Relaxed structures from a DFT study of an adlayer of C2H5 on Al/Co-terminated CoAl(110)

They can include metastable forms and reference structures, such as a clean host or a free molecule. Learned potentials proposed many of the starting structures, and made any amorphous part.

A slab (Al32C2Co32H5), relaxed in rev-vdW-DF2 with the first 32 atoms held:
71
Lattice="9.8332 0 0 -3.2777 9.2708 0 0 0 25" pbc="T T F"
Al 0 0 6
Co 2.458 0 6
Al 4.917 0 6
Co 7.375 0 6
Co -0.819 2.318 6
Al 1.639 2.318 6
Co 4.097 2.318 6
Al 6.555 2.318 6
Al -1.639 4.635 6
Co 0.819 4.635 6
Al 3.278 4.635 6
Co 5.736 4.635 6
Co -2.458 6.953 6
Al 0 6.953 6
Co 2.458 6.953 6
Al 4.917 6.953 6
Co 0.819 1.159 8.007
Al 3.278 1.159 8.007
Co 5.736 1.159 8.007
Al 8.194 1.159 8.007
Al 0 3.477 8.007
Co 2.458 3.477 8.007
Al 4.917 3.477 8.007
Co 7.375 3.477 8.007
Co -0.819 5.794 8.007
Al 1.639 5.794 8.007
Co 4.097 5.794 8.007
Al 6.555 5.794 8.007
Al -1.639 8.112 8.007
Co 0.819 8.112 8.007
Al 3.278 8.112 8.007
Co 5.736 8.112 8.007
Al 4.913 0 10.001
Al 9.83 0.002 10.023
Co -0.811 2.318 10.001
Co 4.088 2.32 9.995
Al 6.543 2.326 10.015
Al -1.64 4.639 10.001
Co 0.824 4.629 9.995
Al 3.277 4.636 10.014
Co 5.731 4.643 9.995
Al 0.009 6.947 10.015
Co -2.46 6.964 10.004
Co 2.466 6.951 9.995
Co -0.83 9.269 10.004
Co 4.099 9.262 10.001
Al 1.632 2.31 10.051
Al 4.922 6.962 10.051
Co 5.692 1.144 11.932
Co 7.374 3.522 11.932
Co -0.843 5.775 11.924
Co 0.829 8.14 11.924
Co 0.739 1.11 12.04
Al 8.095 1.229 12.045
Co 2.468 3.503 11.954
Co 4.076 5.776 11.954
Co 5.755 8.204 12.04
Al 3.251 1.171 12.113
Al 0.005 3.478 12.132
Al 4.927 3.469 12.139
Al 1.611 5.814 12.137
Al 6.535 5.815 12.113
Al -1.594 8.08 12.101
Al 3.279 8.107 12.132
C -2.844 8.965 13.68
H 0.39 0.812 13.883
H 5.92 8.634 13.882
H -1.959 7.25 14.767
C -1.978 8.351 14.809
H -0.932 8.695 14.764
H -2.386 8.642 15.791

A slab (Al32C2Co32H5), relaxed in rev-vdW-DF2 with the first 32 atoms held:
71
Lattice="9.8332 0 0 -3.2777 9.2708 0 0 0 25" pbc="T T F"
Al 0 0 6
Co 2.458 0 6
Al 4.917 0 6
Co 7.375 0 6
Co -0.819 2.318 6
Al 1.639 2.318 6
Co 4.097 2.318 6
Al 6.555 2.318 6
Al -1.639 4.635 6
Co 0.819 4.635 6
Al 3.278 4.635 6
Co 5.736 4.635 6
Co -2.458 6.953 6
Al 0 6.953 6
Co 2.458 6.953 6
Al 4.917 6.953 6
Co 0.819 1.159 8.007
Al 3.278 1.159 8.007
Co 5.736 1.159 8.007
Al 8.194 1.159 8.007
Al 0 3.477 8.007
Co 2.458 3.477 8.007
Al 4.917 3.477 8.007
Co 7.375 3.477 8.007
Co -0.819 5.794 8.007
Al 1.639 5.794 8.007
Co 4.097 5.794 8.007
Al 6.555 5.794 8.007
Al -1.639 8.112 8.007
Co 0.819 8.112 8.007
Al 3.278 8.112 8.007
Co 5.736 8.112 8.007
Al 4.914 0.005 10.032
Co 7.351 0.015 10.023
Al 1.625 2.325 10.012
Co 4.109 2.308 10.006
Co 9.004 2.317 9.995
Al -1.638 4.633 10.012
Co 0.814 4.642 9.994
Al 3.273 4.64 9.996
Co 5.742 4.628 9.986
Co -2.449 6.949 9.994
Al 4.932 6.944 10.011
Al 0.004 6.96 10.046
Co 2.451 6.967 10.008
Al -3.276 9.27 10.003
Co -0.809 9.261 10
Al 6.55 2.311 10.052
Co 0.798 1.145 11.935
Co 2.463 3.505 11.926
Co -0.837 5.767 11.95
Co 4.083 5.773 11.925
Co 5.769 8.124 11.927
Al 3.185 1.218 12.037
Al 4.903 3.512 12.048
Co 7.392 3.492 11.95
Al 8.226 1.156 12.107
Al 0.016 3.465 12.148
Al 1.631 5.793 12.104
Al 6.539 5.803 12.143
Al 3.371 8.045 12.051
Al -1.636 8.105 12.124
Co 0.839 8.205 12.052
Co 5.72 1.089 12.186
H 5.744 1.892 13.662
C 2.057 8.882 13.668
H 1.037 8.372 13.841
H 2.798 8.198 14.136
C 5.404 0.955 14.344
H 4.445 1.297 14.758
H 6.196 1.005 15.105

A slab (Al32C2Co32H5), relaxed in rev-vdW-DF2 with the first 32 atoms held:
71
Lattice="9.8332 0 0 -3.2777 9.2708 0 0 0 25" pbc="T T F"
Al 0 0 6
Co 2.458 0 6
Al 4.917 0 6
Co 7.375 0 6
Co -0.819 2.318 6
Al 1.639 2.318 6
Co 4.097 2.318 6
Al 6.555 2.318 6
Al -1.639 4.635 6
Co 0.819 4.635 6
Al 3.278 4.635 6
Co 5.736 4.635 6
Co -2.458 6.953 6
Al 0 6.953 6
Co 2.458 6.953 6
Al 4.917 6.953 6
Co 0.819 1.159 8.007
Al 3.278 1.159 8.007
Co 5.736 1.159 8.007
Al 8.194 1.159 8.007
Al 0 3.477 8.007
Co 2.458 3.477 8.007
Al 4.917 3.477 8.007
Co 7.375 3.477 8.007
Co -0.819 5.794 8.007
Al 1.639 5.794 8.007
Co 4.097 5.794 8.007
Al 6.555 5.794 8.007
Al -1.639 8.112 8.007
Co 0.819 8.112 8.007
Al 3.278 8.112 8.007
Co 5.736 8.112 8.007
Al 0 -0.001 10
Al 4.917 0.006 10.017
Co 7.376 0 9.988
Al 1.624 2.327 10.02
Co 4.102 2.319 9.996
Co 9.001 2.317 9.999
Co 0.813 4.644 9.997
Al 3.276 4.639 10.003
Co 5.737 4.627 10
Al 8.19 4.632 10.015
Co -2.448 6.95 9.997
Al 4.931 6.944 10.016
Al 0.004 6.96 10.049
Co 2.455 6.966 10.005
Co -0.812 9.263 10.004
Al 6.545 2.305 10.053
Co 0.767 1.139 11.934
Co 2.457 3.526 11.936
Co 4.073 5.774 11.933
Co 5.764 8.142 11.927
Co 7.375 3.491 11.957
Co -0.844 5.774 11.951
Co 0.832 8.216 12.037
Co 5.63 1.044 12.052
Al 3.177 1.231 12.061
Al 8.144 1.162 12.14
Al 0.005 3.464 12.135
Al 4.921 3.456 12.134
Al 1.621 5.824 12.11
Al 6.527 5.809 12.137
Al -1.63 8.111 12.14
Al 3.365 8.087 12.065
H 1.113 8.278 13.717
C 1.982 9.089 13.699
H 2.819 8.461 14.101
H 3.96 1.294 14.705
C 4.886 0.729 14.892
H 5.684 1.458 15.083
H 4.738 0.128 15.806

A slab (Al32C2Co32H5), relaxed in rev-vdW-DF2 with the first 32 atoms held:
71
Lattice="9.8332 0 0 -3.2777 9.2708 0 0 0 25" pbc="T T F"
Al 0 0 6
Co 2.458 0 6
Al 4.917 0 6
Co 7.375 0 6
Co -0.819 2.318 6
Al 1.639 2.318 6
Co 4.097 2.318 6
Al 6.555 2.318 6
Al -1.639 4.635 6
Co 0.819 4.635 6
Al 3.278 4.635 6
Co 5.736 4.635 6
Co -2.458 6.953 6
Al 0 6.953 6
Co 2.458 6.953 6
Al 4.917 6.953 6
Co 0.819 1.159 8.007
Al 3.278 1.159 8.007
Co 5.736 1.159 8.007
Al 8.194 1.159 8.007
Al 0 3.477 8.007
Co 2.458 3.477 8.007
Al 4.917 3.477 8.007
Co 7.375 3.477 8.007
Co -0.819 5.794 8.007
Al 1.639 5.794 8.007
Co 4.097 5.794 8.007
Al 6.555 5.794 8.007
Al -1.639 8.112 8.007
Co 0.819 8.112 8.007
Al 3.278 8.112 8.007
Co 5.736 8.112 8.007
Co 2.448 0.003 9.997
Al 4.903 0.011 10.02
Co -0.813 2.309 9.997
Al 1.641 2.323 10.015
Co 4.093 2.33 9.999
Al 6.556 2.318 10
Al -1.625 4.625 10.016
Co 0.828 4.637 10
Co 5.737 4.635 9.988
Co 2.459 6.948 9.996
Al -0.003 6.953 10.003
Al 4.911 6.951 10.017
Co 7.361 6.952 10.005
Co 4.106 9.267 10.004
Al 6.55 9.265 10.049
Al 3.287 4.649 10.053
Co 5.737 1.214 11.934
Co 7.356 3.44 11.927
Co -0.808 5.823 11.933
Co 0.772 8.097 11.936
Co 0.831 1.188 11.951
Co 2.445 3.471 11.958
Co 5.642 8.066 12.037
Al 3.291 1.158 12.135
Al 8.198 1.151 12.14
Al -0.023 3.498 12.137
Al 4.897 3.522 12.14
Al 6.608 5.721 12.065
Al 1.66 5.797 12.134
Co 4.17 5.933 12.052
Al -1.673 8.119 12.11
Al 3.176 8.183 12.061
C 5.204 6.689 13.698
H 5.675 7.779 13.718
H 6.076 6.11 14.099
H 3.379 7.418 14.707
C 4.221 6.734 14.892
H 3.801 5.737 15.081
H 4.738 7.072 15.807

A slab (Al32C4Co32H10), relaxed in rev-vdW-DF2 with the first 32 atoms held:
78
Lattice="9.8332 0 0 -3.2777 9.2708 0 0 0 25" pbc="T T F"
Al 0 0 6
Co 2.458 0 6
Al 4.917 0 6
Co 7.375 0 6
Co -0.819 2.318 6
Al 1.639 2.318 6
Co 4.097 2.318 6
Al 6.555 2.318 6
Al -1.639 4.635 6
Co 0.819 4.635 6
Al 3.278 4.635 6
Co 5.736 4.635 6
Co -2.458 6.953 6
Al 0 6.953 6
Co 2.458 6.953 6
Al 4.917 6.953 6
Co 0.819 1.159 8.007
Al 3.278 1.159 8.007
Co 5.736 1.159 8.007
Al 8.194 1.159 8.007
Al 0 3.477 8.007
Co 2.458 3.477 8.007
Al 4.917 3.477 8.007
Co 7.375 3.477 8.007
Co -0.819 5.794 8.007
Al 1.639 5.794 8.007
Co 4.097 5.794 8.007
Al 6.555 5.794 8.007
Al -1.639 8.112 8.007
Co 0.819 8.112 8.007
Al 3.278 8.112 8.007
Co 5.736 8.112 8.007
Al 4.911 0.003 10.011
Al 9.828 0.003 10.011
Co -0.821 2.321 9.998
Al 1.618 2.321 10.039
Co 4.096 2.321 9.998
Al 6.534 2.321 10.039
Co 0.816 4.637 9.993
Al 3.274 4.639 10
Co 5.733 4.637 9.993
Al 8.191 4.639 10
Co -2.455 6.963 10.004
Al 0.011 6.954 10.04
Co 2.461 6.963 10.004
Al 4.928 6.954 10.04
Co -0.824 9.26 10.005
Co 4.092 9.26 10.005
Co 2.462 3.536 11.945
Co 7.379 3.536 11.945
Co -0.862 5.768 11.937
Co 4.054 5.768 11.937
Co 0.71 1.108 12.027
Co 5.627 1.108 12.027
Al 3.162 1.234 12.025
Al 8.079 1.234 12.025
Co 0.827 8.213 12.016
Co 5.744 8.212 12.016
Al 0.007 3.474 12.133
Al 4.924 3.474 12.133
Al 1.596 5.822 12.105
Al 6.513 5.822 12.105
Al -1.604 8.089 12.092
Al 3.313 8.089 12.093
C -2.859 8.957 13.678
C 2.057 8.956 13.677
H 0.989 8.559 13.81
H 5.907 8.559 13.811
H 0.301 0.779 13.925
H 5.218 0.779 13.924
H -1.8 7.27 14.671
H 3.109 7.267 14.673
C -2.024 8.339 14.827
C 2.89 8.337 14.827
H -1.063 8.864 14.941
H 3.852 8.858 14.941
H -2.571 8.429 15.78
H 2.343 8.43 15.781

A slab (Al32C4Co32H10), relaxed in rev-vdW-DF2 with the first 32 atoms held:
78
Lattice="9.8332 0 0 -3.2777 9.2708 0 0 0 25" pbc="T T F"
Al 0 0 6
Co 2.458 0 6
Al 4.917 0 6
Co 7.375 0 6
Co -0.819 2.318 6
Al 1.639 2.318 6
Co 4.097 2.318 6
Al 6.555 2.318 6
Al -1.639 4.635 6
Co 0.819 4.635 6
Al 3.278 4.635 6
Co 5.736 4.635 6
Co -2.458 6.953 6
Al 0 6.953 6
Co 2.458 6.953 6
Al 4.917 6.953 6
Co 0.819 1.159 8.007
Al 3.278 1.159 8.007
Co 5.736 1.159 8.007
Al 8.194 1.159 8.007
Al 0 3.477 8.007
Co 2.458 3.477 8.007
Al 4.917 3.477 8.007
Co 7.375 3.477 8.007
Co -0.819 5.794 8.007
Al 1.639 5.794 8.007
Co 4.097 5.794 8.007
Al 6.555 5.794 8.007
Al -1.639 8.112 8.007
Co 0.819 8.112 8.007
Al 3.278 8.112 8.007
Co 5.736 8.112 8.007
Al 0 0 10.009
Co 7.358 0.003 9.999
Al 1.641 2.322 9.989
Co 4.111 2.314 10.001
Al 6.556 2.317 10.022
Co 9.005 2.333 9.999
Co 0.811 4.648 10.001
Al 3.278 4.636 10.007
Co 5.744 4.623 10.001
Co -2.45 6.938 9.999
Al 4.914 6.949 9.989
Al -0.001 6.954 10.022
Co 2.444 6.957 10.001
Co -0.802 9.268 9.999
Al 4.917 0 10.079
Al -1.639 4.636 10.078
Co 0.854 1.207 11.924
Co 2.435 3.444 11.909
Co 4.12 5.827 11.909
Co 5.702 8.064 11.924
Al 8.291 1.091 12.047
Co 5.821 1.216 12.047
Co 7.35 3.378 12.047
Co -0.794 5.893 12.047
Co 0.734 8.055 12.047
Al -1.736 8.18 12.047
Al 3.298 1.154 12.104
Al -0.011 3.494 12.104
Al 4.859 3.517 12.097
Al 1.696 5.754 12.097
Al 6.567 5.776 12.104
Al 3.257 8.117 12.104
C 6.097 2.641 13.693
C 0.458 6.63 13.693
H 6.143 1.523 13.895
H 7.166 2.972 13.895
H -0.61 6.299 13.895
H 0.412 7.748 13.895
H 4.185 2.906 14.768
C 5.229 3.254 14.819
H 5.206 4.355 14.767
H 1.349 4.917 14.767
C 1.327 6.017 14.819
H 2.371 6.365 14.767
H 5.634 2.969 15.805
H 0.923 6.303 15.805

A slab (Al32C4Co32H10), relaxed in rev-vdW-DF2 with the first 32 atoms held:
78
Lattice="9.8332 0 0 -3.2777 9.2708 0 0 0 25" pbc="T T F"
Al 0 0 6
Co 2.458 0 6
Al 4.917 0 6
Co 7.375 0 6
Co -0.819 2.318 6
Al 1.639 2.318 6
Co 4.097 2.318 6
Al 6.555 2.318 6
Al -1.639 4.635 6
Co 0.819 4.635 6
Al 3.278 4.635 6
Co 5.736 4.635 6
Co -2.458 6.953 6
Al 0 6.953 6
Co 2.458 6.953 6
Al 4.917 6.953 6
Co 0.819 1.159 8.007
Al 3.278 1.159 8.007
Co 5.736 1.159 8.007
Al 8.194 1.159 8.007
Al 0 3.477 8.007
Co 2.458 3.477 8.007
Al 4.917 3.477 8.007
Co 7.375 3.477 8.007
Co -0.819 5.794 8.007
Al 1.639 5.794 8.007
Co 4.097 5.794 8.007
Al 6.555 5.794 8.007
Al -1.639 8.112 8.007
Co 0.819 8.112 8.007
Al 3.278 8.112 8.007
Co 5.736 8.112 8.007
Co 2.469 0.006 9.994
Al 4.932 0.011 10.037
Co 7.381 0.001 10.011
Co -0.818 2.312 10.011
Al 1.636 2.306 10.032
Co 4.099 2.322 9.999
Al 6.551 2.321 10.013
Co 0.816 4.627 9.993
Al 3.268 4.643 10.009
Co 5.733 4.632 9.999
Al 8.189 4.618 10.037
Al 0.018 6.941 10.008
Co 7.373 6.941 9.994
Co 2.465 6.959 9.993
Al 4.926 6.959 10.033
Al -3.261 9.259 10.012
Co 2.462 3.467 11.933
Co -0.789 5.761 11.945
Co 4.108 5.794 11.934
Co 0.861 8.095 11.945
Co 0.849 1.062 12.029
Al 8.255 1.116 12.041
Co 5.818 1.191 12.018
Co 7.372 3.389 12.018
Al -1.531 8.036 12.026
Co 5.838 8.117 12.029
Al 3.308 1.149 12.094
Al 0.014 3.453 12.104
Al 4.883 3.5 12.08
Al 1.658 5.78 12.137
Al 6.575 5.768 12.094
Al 3.305 8.106 12.104
C 9.469 0.258 13.662
C 6.073 2.658 13.664
H 0.721 0.579 13.822
H 6.25 8.399 13.824
H 6.113 1.543 13.863
H 7.138 2.993 13.863
H 4.163 2.922 14.749
H 5.184 4.369 14.748
C 5.208 3.268 14.796
H 7.661 0.445 14.91
C 8.701 0.802 14.886
H 8.692 1.902 14.908
H 9.187 0.46 15.816
H 5.62 2.978 15.778

A slab (Al32C4Co32H10), relaxed in rev-vdW-DF2 with the first 32 atoms held:
78
Lattice="9.8332 0 0 -3.2777 9.2708 0 0 0 25" pbc="T T F"
Al 0 0 6
Co 2.458 0 6
Al 4.917 0 6
Co 7.375 0 6
Co -0.819 2.318 6
Al 1.639 2.318 6
Co 4.097 2.318 6
Al 6.555 2.318 6
Al -1.639 4.635 6
Co 0.819 4.635 6
Al 3.278 4.635 6
Co 5.736 4.635 6
Co -2.458 6.953 6
Al 0 6.953 6
Co 2.458 6.953 6
Al 4.917 6.953 6
Co 0.819 1.159 8.007
Al 3.278 1.159 8.007
Co 5.736 1.159 8.007
Al 8.194 1.159 8.007
Al 0 3.477 8.007
Co 2.458 3.477 8.007
Al 4.917 3.477 8.007
Co 7.375 3.477 8.007
Co -0.819 5.794 8.007
Al 1.639 5.794 8.007
Co 4.097 5.794 8.007
Al 6.555 5.794 8.007
Al -1.639 8.112 8.007
Co 0.819 8.112 8.007
Al 3.278 8.112 8.007
Co 5.736 8.112 8.007
Co 2.442 0.007 10.001
Al 4.912 0.003 9.988
Al 9.828 0.004 10.022
Co -0.806 2.316 9.998
Co 4.085 2.331 10.001
Al 6.55 2.321 10.009
Co 0.825 4.623 9.998
Al 3.272 4.639 10.022
Co 5.72 4.642 10.002
Al 8.19 4.639 9.988
Al -0.005 6.957 10.009
Co 2.471 6.951 9.998
Co 7.363 6.966 10.002
Co 4.103 9.259 9.998
Al 1.634 2.321 10.079
Al 4.912 6.957 10.079
Co 5.673 1.139 11.916
Co 7.372 3.542 11.916
Co -0.882 5.775 11.916
Co 0.817 8.177 11.916
Co 0.719 1.109 12.046
Al 8.077 1.242 12.046
Co 2.471 3.588 12.046
Co 3.996 5.745 12.046
Al 1.522 5.877 12.046
Co 5.749 8.223 12.046
Al 3.236 1.188 12.089
Al 4.953 3.45 12.103
Al -0.004 3.48 12.119
Al 6.514 5.824 12.089
Al -1.601 8.086 12.103
Al 3.273 8.115 12.12
C 3.723 4.321 13.699
C -2.833 8.956 13.698
H 0.396 0.803 13.899
H 2.653 3.994 13.9
H 3.68 5.44 13.897
H 5.931 8.624 13.897
H 4.605 2.608 14.778
C 4.587 3.708 14.827
H 5.634 4.049 14.772
H -1.94 7.245 14.772
C -1.968 8.345 14.828
H -0.924 8.695 14.779
H 4.185 3.999 15.812
H -2.377 8.627 15.813

A slab (Al32C6Co32H15), relaxed in rev-vdW-DF2 with the first 32 atoms held:
85
Lattice="9.8332 0 0 -3.2777 9.2708 0 0 0 25" pbc="T T F"
Al 0 0 6
Co 2.458 0 6
Al 4.917 0 6
Co 7.375 0 6
Co -0.819 2.318 6
Al 1.639 2.318 6
Co 4.097 2.318 6
Al 6.555 2.318 6
Al -1.639 4.635 6
Co 0.819 4.635 6
Al 3.278 4.635 6
Co 5.736 4.635 6
Co -2.458 6.953 6
Al 0 6.953 6
Co 2.458 6.953 6
Al 4.917 6.953 6
Co 0.819 1.159 8.007
Al 3.278 1.159 8.007
Co 5.736 1.159 8.007
Al 8.194 1.159 8.007
Al 0 3.477 8.007
Co 2.458 3.477 8.007
Al 4.917 3.477 8.007
Co 7.375 3.477 8.007
Co -0.819 5.794 8.007
Al 1.639 5.794 8.007
Co 4.097 5.794 8.007
Al 6.555 5.794 8.007
Al -1.639 8.112 8.007
Co 0.819 8.112 8.007
Al 3.278 8.112 8.007
Co 5.736 8.112 8.007
Al 4.911 0.004 10.001
Al 9.826 0.005 10.011
Co -0.815 2.32 9.995
Co 4.095 2.329 10.003
Al 6.542 2.318 10.027
Co 0.819 4.631 9.995
Al 3.271 4.641 10.011
Co 5.721 4.637 10.002
Al 8.188 4.64 9.99
Al -0.005 6.965 10.027
Co 2.47 6.96 10.006
Co 7.368 6.967 10.002
Co -0.83 9.269 10.003
Co 4.094 9.257 10.006
Al 1.618 2.332 10.059
Al 4.919 6.951 10.062
Co 7.374 3.553 11.929
Co -0.892 5.769 11.929
Co 0.7 1.112 12.032
Co 5.615 1.126 12.001
Al 3.154 1.246 12.004
Al 8.071 1.245 12.021
Co 2.462 3.605 12.032
Co 3.988 5.756 12.022
Al 1.516 5.882 12.021
Co 0.81 8.237 12.001
Co 5.736 8.227 12.022
Al -0.005 3.48 12.127
Al 4.942 3.457 12.098
Al 6.505 5.83 12.08
Al -1.611 8.095 12.098
Al 3.3 8.096 12.093
C 3.722 4.334 13.691
C -2.845 8.953 13.691
C 2.068 8.967 13.662
H 5.29 0.823 13.823
H 3.737 5.473 13.82
H 0.987 8.645 13.823
H 5.919 8.558 13.82
H 0.313 0.777 13.932
H 2.65 4.08 13.931
H 5.655 3.938 14.712
H -1.82 7.264 14.709
H 4.431 2.676 14.949
C 4.575 3.762 14.85
H 2.875 7.309 14.878
C -2.021 8.339 14.85
C 2.858 8.409 14.871
H 3.903 8.756 14.875
H -1.048 8.843 14.952
H 4.279 4.227 15.807
H -2.561 8.457 15.806
H 2.394 8.741 15.816

A slab (Al32C6Co32H15), relaxed in rev-vdW-DF2 with the first 32 atoms held:
85
Lattice="9.8332 0 0 -3.2777 9.2708 0 0 0 25" pbc="T T F"
Al 0 0 6
Co 2.458 0 6
Al 4.917 0 6
Co 7.375 0 6
Co -0.819 2.318 6
Al 1.639 2.318 6
Co 4.097 2.318 6
Al 6.555 2.318 6
Al -1.639 4.635 6
Co 0.819 4.635 6
Al 3.278 4.635 6
Co 5.736 4.635 6
Co -2.458 6.953 6
Al 0 6.953 6
Co 2.458 6.953 6
Al 4.917 6.953 6
Co 0.819 1.159 8.007
Al 3.278 1.159 8.007
Co 5.736 1.159 8.007
Al 8.194 1.159 8.007
Al 0 3.477 8.007
Co 2.458 3.477 8.007
Al 4.917 3.477 8.007
Co 7.375 3.477 8.007
Co -0.819 5.794 8.007
Al 1.639 5.794 8.007
Co 4.097 5.794 8.007
Al 6.555 5.794 8.007
Al -1.639 8.112 8.007
Co 0.819 8.112 8.007
Al 3.278 8.112 8.007
Co 5.736 8.112 8.007
Al 0.003 0 10.012
Al 4.914 0 9.996
Co -0.814 2.313 10
Co 4.087 2.322 9.995
Al 6.548 2.312 10.027
Al -1.64 4.637 9.992
Co 0.827 4.639 10.003
Al 3.275 4.64 10.014
Co 5.724 4.644 10.002
Co -2.457 6.963 10.005
Al 0.001 6.957 10.032
Co 2.457 6.955 10.01
Co -0.82 9.262 10.007
Co 4.108 9.26 9.988
Al 1.623 2.325 10.059
Al 4.931 6.944 10.057
Co 7.403 3.532 11.941
Co -0.861 5.75 11.926
Co 5.62 1.027 12.023
Co 0.714 1.101 12.033
Al 3.178 1.219 12.022
Al 8.069 1.225 12.042
Al 5.006 3.397 12.04
Co 2.53 3.544 12.031
Co 4.051 5.708 12.041
Al 3.362 8.084 12.014
Co 0.846 8.211 12.015
Co 5.764 8.216 12.025
Al 0.011 3.463 12.103
Al 1.574 5.839 12.074
Al 6.526 5.814 12.104
Al -1.588 8.08 12.099
C 2.797 4.955 13.685
H 1.12 8.296 13.697
C -2.833 8.944 13.694
C 1.999 9.096 13.682
H 2.815 3.814 13.815
H 5.927 8.57 13.837
H 0.347 0.771 13.935
H 3.865 5.235 13.927
H 2.84 8.467 14.074
H 4.01 1.32 14.699
H 0.848 5.307 14.684
H -1.839 7.231 14.696
C 1.924 5.488 14.847
C -2 8.313 14.837
C 4.924 0.734 14.883
H -1.009 8.784 14.916
H 2.058 6.571 14.987
H 5.736 1.45 15.068
H 4.77 0.139 15.803
H 2.206 4.994 15.792
H -2.515 8.451 15.804

A slab (Al32C6Co32H15), relaxed in rev-vdW-DF2 with the first 32 atoms held:
85
Lattice="9.8332 0 0 -3.2777 9.2708 0 0 0 25" pbc="T T F"
Al 0 0 6
Co 2.458 0 6
Al 4.917 0 6
Co 7.375 0 6
Co -0.819 2.318 6
Al 1.639 2.318 6
Co 4.097 2.318 6
Al 6.555 2.318 6
Al -1.639 4.635 6
Co 0.819 4.635 6
Al 3.278 4.635 6
Co 5.736 4.635 6
Co -2.458 6.953 6
Al 0 6.953 6
Co 2.458 6.953 6
Al 4.917 6.953 6
Co 0.819 1.159 8.007
Al 3.278 1.159 8.007
Co 5.736 1.159 8.007
Al 8.194 1.159 8.007
Al 0 3.477 8.007
Co 2.458 3.477 8.007
Al 4.917 3.477 8.007
Co 7.375 3.477 8.007
Co -0.819 5.794 8.007
Al 1.639 5.794 8.007
Co 4.097 5.794 8.007
Al 6.555 5.794 8.007
Al -1.639 8.112 8.007
Co 0.819 8.112 8.007
Al 3.278 8.112 8.007
Co 5.736 8.112 8.007
Al 0.002 0.019 10.02
Co 2.462 0.001 10.007
Co 7.366 0.006 9.998
Al 1.629 2.325 10.004
Co 4.098 2.314 10.007
Co 9 2.327 10.008
Co 0.806 4.645 10.008
Al 3.261 4.628 10.02
Co 5.728 4.625 9.993
Al 8.173 4.651 10.009
Co -2.451 6.964 9.992
Co 2.45 6.959 9.998
Al 4.908 6.959 9.999
Al 1.643 9.268 10.01
Al 6.544 2.32 10.063
Al -0.006 6.963 10.063
Co 4.041 5.797 11.922
Co 5.715 8.164 11.922
Co 5.643 1.127 12.018
Al 3.213 1.205 12.032
Co 0.772 1.254 12.004
Al -0.083 3.535 12.034
Co 2.352 3.489 12.004
Co 7.33 3.594 12.032
Co -0.945 5.797 12.031
Al 6.43 5.883 12.031
Co 0.818 8.21 12.018
Al 8.151 1.189 12.072
Al 4.878 3.487 12.086
Al 1.596 5.825 12.073
Al -1.661 8.145 12.086
Al 3.303 8.094 12.091
C 2.047 2.029 13.632
C -1.254 4.363 13.669
C 2.122 8.929 13.672
H 0.959 1.707 13.777
H 1.988 3.162 13.777
H 7.489 4.045 13.816
H -1.318 5.497 13.816
H 5.356 0.779 13.855
H 1.052 8.601 13.857
H 2.976 7.235 14.802
C 2.962 8.336 14.831
H 4.011 8.67 14.79
H 2.794 0.411 14.929
C 2.78 1.51 14.888
H 3.819 1.87 14.933
C -0.52 3.845 14.925
H -0.51 2.745 14.967
H 0.52 4.202 14.966
H 2.267 1.867 15.799
H -1.028 4.204 15.837
H 2.542 8.648 15.803

A slab (Al32C6Co32H15), relaxed in rev-vdW-DF2 with the first 32 atoms held:
85
Lattice="9.8332 0 0 -3.2777 9.2708 0 0 0 25" pbc="T T F"
Al 0 0 6
Co 2.458 0 6
Al 4.917 0 6
Co 7.375 0 6
Co -0.819 2.318 6
Al 1.639 2.318 6
Co 4.097 2.318 6
Al 6.555 2.318 6
Al -1.639 4.635 6
Co 0.819 4.635 6
Al 3.278 4.635 6
Co 5.736 4.635 6
Co -2.458 6.953 6
Al 0 6.953 6
Co 2.458 6.953 6
Al 4.917 6.953 6
Co 0.819 1.159 8.007
Al 3.278 1.159 8.007
Co 5.736 1.159 8.007
Al 8.194 1.159 8.007
Al 0 3.477 8.007
Co 2.458 3.477 8.007
Al 4.917 3.477 8.007
Co 7.375 3.477 8.007
Co -0.819 5.794 8.007
Al 1.639 5.794 8.007
Co 4.097 5.794 8.007
Al 6.555 5.794 8.007
Al -1.639 8.112 8.007
Co 0.819 8.112 8.007
Al 3.278 8.112 8.007
Co 5.736 8.112 8.007
Al -0.001 0.004 10.014
Co 2.455 0.001 10.005
Al 4.913 0.006 9.999
Co -0.811 2.313 10.005
Co 4.093 2.331 9.99
Al 6.545 2.316 10.031
Co 0.824 4.629 10.001
Al 3.273 4.636 10.014
Co 5.722 4.631 10.006
Al 8.191 4.634 9.991
Co -2.461 6.964 10.002
Al -0.004 6.958 10.029
Co 2.459 6.956 10.004
Co 4.098 9.269 9.995
Al 1.622 2.331 10.059
Al 4.925 6.947 10.055
Co 7.386 3.538 11.935
Co -0.881 5.754 11.928
Co 5.622 1.034 12.032
Co 0.734 1.097 12.04
Al 3.195 1.243 11.991
Al 8.07 1.232 12.045
Co 2.49 3.587 12.039
Co 4.011 5.735 12.029
Al 1.529 5.867 12.043
Al 3.35 8.065 12.03
Co 0.871 8.201 12.018
Co 5.762 8.213 12.027
Al 4.964 3.421 12.104
Al 0.01 3.465 12.131
Al 6.519 5.815 12.079
Al -1.593 8.08 12.082
C 4.704 0.245 13.708
C 3.741 4.337 13.694
H 0.88 8.459 13.697
C -2.829 8.933 13.689
H 3.731 5.48 13.814
H 5.925 8.566 13.819
H 0.353 0.762 13.925
H 2.676 4.068 13.947
H 3.88 0.864 14.137
H 3.191 8.577 14.643
H 5.694 3.992 14.692
H -1.841 7.223 14.703
C 5.706 0.069 14.872
C 4.619 3.808 14.855
C -2.031 8.298 14.855
H 4.49 2.727 14.995
H -1.056 8.789 14.986
H 6.238 1.009 15.073
H 4.333 4.302 15.8
H -2.588 8.409 15.801
H 1.912 9.027 15.799
